Computed properties of Cu4As2Se (P-6m2)

Cu4As2Se was derived from Mg4As2Se (P-6m2; itself a randomly generated crystal) by replacing Mg by Cu.

Method
The geometry is from r2SCAN (VASP, 500 eV cutoff) under symmetry constraints. Values from the machine-learned potential MACE-MPA-0 follow a separate relaxation.

Computing times, on virtual CPUs of a shared Intel Xeon server
Method | k-points | One run
r2SCAN (VASP) | 10×10×4 | not given
r2SCAN (GPAW) | 10×10×4 | 2.5 min on 4 CPUs
revTPSS (VASP) | 10×10×4 | not given
HSE03 (VASP) | 6×6×2 | not given
MACE-MPA-0 | n/a | under 1 s on 1 CPU
One run is the wall time to compute the 7-atom cell from scratch, at fixed geometry with those k-points, plus any analysis of its bands, orbitals and charges, which differs between methods.

An atom moved by 1.1 Å as the cell relaxed, so its bonds may not be those that it was built with. A machine-learned potential finds that this structure, once disturbed, distorts and gains at least 66 meV per atom. The density of states is a broadened average over interpolated bands, and can be 20% or more from the value at the Fermi level itself.

Structure
The crystal is hexagonal, P-6m2 (No. 187), with a = 3.941 Å, c = 9.553 Å. Its sites are Cu 2h (1/3, 2/3, 0.138), 1b (0, 0, 1/2), 1a (0, 0, 0); As 2g (0, 0, 0.238); Se 1d (1/3, 2/3, 1/2).

Properties
Property | r2SCAN | MACE-MPA-0
Formation energy (eV/atom) | 0.223 | 0.200
Volume per atom (Å³) | 18.35 | 19.25
Density of states at E_F (states/eV per atom) | 0.59 | n/a

It has no band gap in r2SCAN, and the states at the Fermi level are mainly Cu d and As p.

Stability
At 0 K, MACE-MPA-0 finds it unstable, with imaginary vibration at the zone centre (down to 64i cm⁻¹). In r2SCAN it is unstable against its elements.